Relaxed structures: Pmn21 Ag3PS4(100) on Pm-3m BaSnO3(100)

2 cells of Ag3PS4(100) on 5 of BaSnO3(100), with [011] along [012]; the film is strained by +0.5% and −4.9% in the plane and +3.5% along its normal. The learned potential PET-MAD placed the film on the substrate, for up to three pairs of terminations. DFT then relaxed up to 6 Å on each side of the interface, with the rest of the substrate held and the rest of the film rigid, and the same atoms of each slab alone.

The interface (36 Ag, 25 Ba, 75 O, 12 P, 48 S and 25 Sn atoms), relaxed in r2SCAN+rVV10:
221
Lattice="4.1233 8.2465 0 -8.2465 4.1233 0 0 0 57.6" pbc="T T F"
O -2.065 2.06 7.056
O -6.188 6.183 7.056
O -2.065 6.183 7.056
O 2.059 6.183 7.056
O -2.065 10.307 7.056
Ba -8.245 4.122 7.18
Ba -4.122 4.122 7.18
Ba 0.001 4.122 7.18
Ba -4.122 8.245 7.18
Ba 0.001 8.245 7.18
Sn -2.063 2.059 9.095
O 0 2.06 9.116
O -6.184 4.122 9.117
O -2.061 4.122 9.117
Sn -6.186 6.183 9.095
O -4.123 6.183 9.116
Sn -2.063 6.183 9.095
O 0 6.183 9.116
Sn 2.061 6.183 9.095
O -6.184 8.245 9.117
O -2.061 8.245 9.117
O 2.062 8.245 9.117
O -4.123 10.307 9.116
Sn -2.063 10.306 9.095
O 0 10.307 9.116
O -2.063 2.062 11.166
Ba -4.126 4.12 11.195
Ba -0.003 4.12 11.195
O -6.186 6.185 11.166
O -2.063 6.185 11.166
O 2.061 6.185 11.166
Ba -4.126 8.244 11.195
Ba -0.002 8.244 11.195
Ba 4.121 8.244 11.195
O -2.063 10.309 11.166
O -4.123 2.062 13.229
Sn -2.062 2.062 13.229
O 0 2.062 13.229
O -6.185 4.123 13.229
O -2.062 4.123 13.229
O 2.062 4.123 13.229
Sn -6.185 6.185 13.229
O -4.123 6.185 13.229
Sn -2.062 6.185 13.229
O 0 6.185 13.229
Sn 2.062 6.185 13.229
O -2.062 8.247 13.229
O 2.062 8.246 13.229
O -4.123 10.308 13.229
Sn -2.062 10.308 13.229
Ba 0 0 15.291
O -2.062 2.062 15.291
Ba -4.123 4.123 15.291
Ba 0 4.123 15.291
O -6.185 6.185 15.291
O -2.062 6.185 15.291
O 2.062 6.185 15.291
Ba -4.123 8.246 15.291
Ba 0 8.246 15.291
O -2.062 10.308 15.291
O -4.123 2.062 17.352
Sn -2.062 2.062 17.352
O 0 2.062 17.352
O -6.185 4.123 17.352
O -2.062 4.123 17.352
O 2.062 4.123 17.352
Sn -6.185 6.185 17.352
O -4.123 6.185 17.352
Sn -2.062 6.185 17.352
O 0 6.185 17.352
Sn 2.062 6.185 17.352
O -2.062 8.247 17.352
O 2.062 8.246 17.352
O -4.123 10.308 17.352
Sn -2.062 10.308 17.352
Ba 0 0 19.414
O -2.062 2.062 19.414
Ba -4.123 4.123 19.414
Ba 0 4.123 19.414
O -6.185 6.185 19.414
O -2.062 6.185 19.414
O 2.062 6.185 19.414
Ba -4.123 8.246 19.414
Ba 0 8.246 19.414
O -2.062 10.308 19.414
O -6.19 4.13 21.424
O 0.006 10.297 21.446
Sn -2.06 2.066 21.482
O -0.006 2.072 21.488
O -2.062 4.124 21.473
O 2.059 4.12 21.472
Sn -6.186 6.184 21.476
O -4.115 6.185 21.473
Sn -2.057 6.186 21.481
O 0.001 6.201 21.454
Sn 2.063 6.179 21.476
O 2.084 8.247 21.481
O -2.066 8.252 21.494
O -4.125 10.3 21.48
Sn -2.061 10.317 21.453
Ba -0.013 0.022 23.534
Ba -4.097 4.13 23.524
O -6.166 6.148 23.529
O 2.015 6.167 23.539
Ba -4.142 8.225 23.541
Ba 0.022 8.238 23.503
O -2.012 10.434 23.485
O -2.107 2.07 23.57
Ba -0.005 4.136 23.589
O -2.02 6.148 23.555
O 0.057 2.053 25.4
O -4.156 6.11 25.431
O -1.981 8.296 25.351
O -4.115 10.322 25.448
O 1.98 8.22 25.515
Sn -2.109 10.321 25.476
Sn -1.981 2.04 25.634
O -2.104 4.116 25.622
O 2.069 4.145 25.564
Sn -6.184 6.216 25.592
Sn -2.106 6.184 25.617
Sn 2.085 6.172 25.595
O -6.092 4.105 25.742
O -0.017 6.237 25.693
O -0.021 10.307 25.698
Ag -0.062 8.226 26.998
Ag -4.226 3.932 27.139
S -2.803 7.495 27.891
S -1.335 1.866 28.16
S 2.731 6.627 28.519
S -5.965 6.419 28.581
S -3.114 4.519 29.171
P -3.928 6.412 29.155
P 2.093 8.509 29.216
S 0.043 8.533 29.363
Ag 1.48 4.573 29.463
Ag -4.637 2.677 29.772
Ag -7.013 5.451 30.587
Ag -4.349 9.727 30.604
S -3.76 7.299 31.016
Ag -1.221 7.096 31.092
S 2.943 8.831 31.067
Ag -2.04 2.914 31.337
S -0.296 4.795 31.301
S -2.402 11.183 31.398
S 2.46 5.697 32.912
S -6.977 6.574 32.944
S -3.754 3.732 32.977
P 0.84 4.454 33.01
S -0.685 8.718 32.989
P -1.237 10.683 33.022
Ag -4.492 6.138 33.266
Ag 1.743 8.113 33.306
S -0.266 4.814 34.732
S -2.328 10.998 34.732
Ag -2.269 3.248 34.902
Ag -4.331 9.432 34.902
Ag -6.877 5.146 35.114
Ag -0.693 7.207 35.114
S -1.198 1.036 35.232
S -3.259 7.221 35.232
Ag -5.127 2.652 36.946
S -3.318 4.39 36.943
Ag 1.058 4.714 36.946
P -3.976 6.322 36.94
S -6.013 6.548 36.944
S 2.867 6.452 36.943
P 2.209 8.384 36.94
S 0.172 8.61 36.944
S -1.191 1.042 38.644
S -3.253 7.227 38.644
Ag -6.868 5.143 38.779
Ag -0.683 7.204 38.779
Ag -2.271 3.245 38.987
Ag -4.333 9.43 38.987
S -0.267 4.81 39.157
S -2.328 10.995 39.157
Ag -4.285 6.348 40.845
Ag 1.9 8.41 40.845
S -3.799 3.794 40.853
P 0.859 4.489 40.856
S 2.386 5.856 40.853
S -6.809 6.655 40.857
S -0.624 8.717 40.857
P -1.203 10.674 40.856
S -0.266 4.814 42.553
S -2.328 10.998 42.553
Ag -2.269 3.248 42.722
Ag -4.331 9.432 42.722
Ag -6.877 5.146 42.934
Ag -0.693 7.207 42.934
S -1.198 1.036 43.053
S -3.259 7.221 43.053
Ag -5.127 2.652 44.766
S -3.318 4.39 44.764
Ag 1.058 4.714 44.766
P -3.976 6.322 44.761
S -6.013 6.548 44.764
S 2.867 6.452 44.764
P 2.209 8.384 44.761
S 0.172 8.61 44.764
S -1.15 1.092 46.426
S -3.212 7.277 46.426
Ag -1.962 3.387 46.656
Ag -4.024 9.572 46.656
Ag -6.912 5.438 46.878
Ag -0.727 7.5 46.878
S -0.108 5.024 47.086
S -2.17 11.209 47.086
Ag -4.576 6.206 48.231
Ag 1.609 8.268 48.231
S -3.599 3.888 48.503
S 2.586 5.949 48.503
P -5.205 2.613 48.839
P 0.98 4.674 48.839
S -6.809 6.822 49.09
S -0.625 8.883 49.09
Ag -1.92 4.375 50.019
Ag -3.982 10.56 50.019
S -6.067 3.332 50.527
S 0.118 5.394 50.527

The strained slab of Pmn21 Ag3PS4(100) alone (36 Ag, 12 P and 48 S atoms), relaxed in r2SCAN+rVV10:
96
Lattice="4.1233 8.2465 0 -8.2465 4.1233 0 0 0 38.4" pbc="T T F"
S -3.515 7.471 7.594
S -1.07 1.087 7.79
Ag -2.077 3.144 8.296
Ag -1.341 7.903 8.316
S 2.739 6.371 8.972
S -6.08 6.254 9.077
P -4.071 6.533 9.288
P 2.323 8.315 9.375
S -2.98 4.794 9.678
S 0.29 8.678 9.762
Ag 1.459 4.386 9.962
Ag -4.377 2.816 10.173
S -3.549 7.495 11.089
Ag -4.446 9.807 11.148
S -0.985 0.687 11.204
Ag -6.711 5.395 11.282
Ag -1.05 7.167 11.395
S -0.292 4.813 11.733
S -2.279 11.119 11.706
Ag -1.956 2.822 11.898
S -3.719 3.801 13.345
S 2.458 5.866 13.339
Ag -4.213 6.316 13.28
P 0.905 4.537 13.403
S -6.764 6.693 13.421
Ag 1.908 8.396 13.434
S -0.597 8.751 13.385
P -1.183 10.708 13.395
S -0.233 4.845 15.093
S -2.295 11.03 15.093
Ag -2.236 3.279 15.263
Ag -4.298 9.464 15.263
Ag -6.844 5.177 15.475
Ag -0.659 7.239 15.475
S -1.165 1.068 15.593
S -3.226 7.253 15.593
Ag -5.094 2.683 17.307
S -3.285 4.421 17.304
Ag 1.091 4.745 17.307
P -3.943 6.354 17.301
S 2.9 6.483 17.304
S -5.98 6.58 17.305
P 2.242 8.415 17.301
S 0.205 8.641 17.305
S -1.158 1.074 19.005
S -3.22 7.259 19.005
Ag -6.835 5.174 19.14
Ag -0.65 7.236 19.14
Ag -2.238 3.277 19.348
Ag -4.3 9.462 19.348
S -0.234 4.842 19.518
S -2.295 11.027 19.518
S -3.766 3.825 21.214
P 0.892 4.52 21.216
S 2.419 5.887 21.214
Ag -4.252 6.38 21.206
S -6.776 6.687 21.218
Ag 1.933 8.442 21.206
S -0.591 8.749 21.218
P -1.17 10.705 21.216
S -0.233 4.845 22.914
S -2.295 11.03 22.914
Ag -2.236 3.279 23.084
Ag -4.298 9.464 23.084
Ag -6.844 5.177 23.296
Ag -0.659 7.239 23.296
S -1.165 1.068 23.414
S -3.226 7.253 23.414
Ag -5.094 2.683 25.127
S -3.285 4.421 25.125
Ag 1.091 4.745 25.127
P -3.943 6.354 25.122
S 2.9 6.483 25.125
S -5.98 6.58 25.125
P 2.242 8.415 25.122
S 0.205 8.641 25.125
S -1.117 1.123 26.787
S -3.179 7.308 26.787
Ag -1.929 3.419 27.017
Ag -3.991 9.604 27.017
Ag -6.879 5.469 27.239
Ag -0.694 7.531 27.239
S -0.075 5.055 27.447
S -2.137 11.24 27.447
Ag -4.543 6.238 28.592
Ag 1.642 8.299 28.592
S -3.566 3.919 28.864
S 2.619 5.981 28.864
P -5.172 2.644 29.2
P 1.013 4.706 29.2
S -6.776 6.853 29.451
S -0.591 8.915 29.451
Ag -1.887 4.406 30.38
Ag -3.949 10.591 30.38
S -6.034 3.364 30.888
S 0.151 5.426 30.888

The interface (36 Ag, 25 Ba, 75 O, 12 P, 48 S and 25 Sn atoms), relaxed in r2SCAN+rVV10:
221
Lattice="4.1233 8.2465 0 -8.2465 4.1233 0 0 0 57.6" pbc="T T F"
Sn -2.063 2.06 6.902
O -0.001 2.059 6.883
O -6.182 4.122 6.883
O -2.059 4.122 6.883
Sn -6.187 6.184 6.902
O -4.124 6.182 6.883
Sn -2.063 6.184 6.902
O -0.001 6.182 6.883
Sn 2.06 6.184 6.902
O -6.182 8.245 6.883
O -2.059 8.245 6.883
O 2.064 8.245 6.883
O -4.124 10.306 6.883
Sn -2.063 10.307 6.902
O -0.001 10.306 6.883
O -2.062 2.061 8.928
Ba -4.125 4.12 8.874
Ba -0.002 4.12 8.874
O -6.185 6.184 8.928
O -2.062 6.184 8.928
O 2.062 6.184 8.928
Ba -4.125 8.243 8.874
Ba -0.002 8.243 8.874
Ba 4.122 8.243 8.874
O -2.062 10.307 8.928
O -4.123 2.061 10.984
Sn -2.061 2.06 10.99
O 0.001 2.061 10.984
O -6.183 4.122 10.985
O -2.059 4.122 10.985
Sn -6.184 6.183 10.99
O -4.123 6.184 10.984
Sn -2.061 6.183 10.99
O 0.001 6.184 10.984
Sn 2.062 6.183 10.99
O -6.183 8.245 10.985
O -2.059 8.245 10.985
O 2.064 8.245 10.985
O -4.122 10.308 10.984
Sn -2.061 10.306 10.99
Ba 0 0 13.044
O -2.062 2.062 13.044
Ba -4.123 4.123 13.044
Ba 0 4.123 13.044
O -6.185 6.185 13.044
O -2.062 6.185 13.044
O 2.062 6.185 13.044
Ba -4.123 8.246 13.044
Ba 0 8.246 13.044
O -2.062 10.308 13.044
O -4.123 2.062 15.106
Sn -2.062 2.062 15.106
O 0 2.062 15.106
O -6.185 4.123 15.106
O -2.062 4.123 15.106
O 2.062 4.123 15.106
Sn -6.185 6.185 15.106
O -4.123 6.185 15.106
Sn -2.062 6.185 15.106
O 0 6.185 15.106
Sn 2.062 6.185 15.106
O -2.062 8.247 15.106
O 2.062 8.246 15.106
O -4.123 10.308 15.106
Sn -2.062 10.308 15.106
Ba 0 0 17.168
O -2.062 2.062 17.168
Ba -4.123 4.123 17.168
Ba 0 4.123 17.168
O -6.185 6.185 17.168
O -2.062 6.185 17.168
O 2.062 6.185 17.168
Ba -4.123 8.246 17.168
Ba 0 8.246 17.168
O -2.062 10.308 17.168
O -4.123 2.062 19.229
Sn -2.062 2.062 19.229
O 0 2.062 19.229
O -6.185 4.123 19.229
O -2.062 4.123 19.229
O 2.062 4.123 19.229
Sn -6.185 6.185 19.229
O -4.123 6.185 19.229
Sn -2.062 6.185 19.229
O 0 6.185 19.229
Sn 2.062 6.185 19.229
O -2.062 8.247 19.229
O 2.062 8.246 19.229
O -4.123 10.308 19.229
Sn -2.062 10.308 19.229
O -2.029 2.024 21.286
Ba -4.125 4.124 21.278
Ba 0.005 4.122 21.279
O -6.194 6.212 21.282
O -2.061 6.196 21.275
O 2.088 6.176 21.297
Ba 0.003 8.244 21.287
Ba 4.12 8.243 21.279
Ba -4.121 8.258 21.274
O -2.111 10.319 21.29
O -4.127 2.063 23.256
Sn -2.067 2.051 23.348
O -6.192 4.149 23.324
O -2.056 4.121 23.278
Sn -6.168 6.207 23.346
O -4.129 6.191 23.323
Sn -2.051 6.184 23.328
O 0.019 6.186 23.314
O -2.058 8.254 23.318
O 0.021 2.076 23.382
Sn 2.054 6.174 23.386
O -6.18 8.249 23.414
O 2.084 8.22 23.404
O -4.146 10.305 23.445
Sn -2.055 10.327 23.36
O -2.147 2.104 25.347
Ba -4.052 4.074 25.335
Ba -8.166 4.228 25.309
O -2.061 6.152 25.332
Ba -3.933 8.214 25.31
Ba -0.157 4.173 25.364
O -6.165 6.084 25.416
Ba -0.032 8.312 25.403
O -1.997 10.319 25.376
O 1.83 6.115 25.492
Ag -5.866 6.441 27.437
Ag 2.637 6.367 27.357
S -0.197 2.099 28.031
S -2.277 8.28 28.165
S -2.368 4.897 28.737
S 1.122 8.866 28.944
S -4.153 11.283 29.061
P -0.966 0.787 29.319
P -2.91 6.814 29.346
S -5.01 6.946 29.542
Ag -3.68 2.963 29.733
Ag -5.424 9.397 30.036
Ag -1.236 3.883 30.85
Ag 0.272 7.729 30.926
Ag -6.245 5.455 31.147
S -0.54 1.433 31.236
S -2.197 7.102 31.272
S -5.479 3.101 31.528
S 0.779 5.269 31.545
Ag -2.983 9.394 31.68
S -2.692 3.995 33.113
P -4.311 2.755 33.214
P 1.874 4.828 33.228
S -5.844 6.986 33.199
S 0.249 9.005 33.174
S -4.776 10.27 33.16
Ag 2.738 8.571 33.437
Ag -3.412 6.412 33.506
S -5.416 3.108 34.933
S 0.769 5.17 34.933
Ag -1.234 3.604 35.103
Ag -3.296 9.789 35.103
Ag -5.842 5.502 35.315
Ag 0.343 7.563 35.315
S -0.162 1.392 35.433
S -2.224 7.577 35.433
P -0.879 0.493 37.141
Ag -4.092 3.008 37.147
S -2.283 4.746 37.144
Ag 2.093 5.07 37.147
P -2.941 6.678 37.141
S -4.978 6.904 37.145
S 1.207 8.966 37.145
S -4.344 10.931 37.144
S -0.156 1.398 38.845
S -2.218 7.583 38.845
Ag -5.832 5.499 38.98
Ag 0.352 7.56 38.98
Ag -1.236 3.601 39.188
Ag -3.298 9.786 39.188
S -5.417 3.104 39.358
S 0.768 5.166 39.358
Ag -3.249 6.705 41.046
Ag 2.935 8.766 41.046
P -4.291 2.783 41.056
S -2.764 4.15 41.054
P 1.894 4.845 41.056
S -5.774 7.011 41.058
S 0.411 9.073 41.058
S -4.825 10.335 41.054
S -5.416 3.108 42.754
S 0.769 5.17 42.754
Ag -1.234 3.604 42.924
Ag -3.296 9.789 42.924
Ag -5.842 5.502 43.135
Ag 0.343 7.563 43.135
S -0.162 1.392 43.254
S -2.224 7.577 43.254
P -0.879 0.493 44.962
Ag -4.092 3.008 44.967
S -2.283 4.746 44.965
Ag 2.093 5.07 44.967
P -2.941 6.678 44.962
S -4.978 6.904 44.965
S 1.207 8.966 44.965
S -4.344 10.931 44.965
S -0.115 1.448 46.627
S -2.177 7.633 46.627
Ag -0.927 3.743 46.857
Ag -2.989 9.928 46.857
Ag -5.877 5.794 47.079
Ag 0.308 7.855 47.079
S -5.258 3.318 47.287
S 0.927 5.38 47.287
Ag -3.541 6.562 48.432
Ag 2.644 8.624 48.432
S -2.564 4.244 48.704
S -4.626 10.429 48.704
P -4.17 2.969 49.04
P 2.015 5.03 49.04
S -5.774 7.178 49.291
S 0.411 9.239 49.291
Ag -0.885 4.731 50.22
Ag -2.946 10.916 50.22
S -5.032 3.688 50.728
S 1.153 5.75 50.728
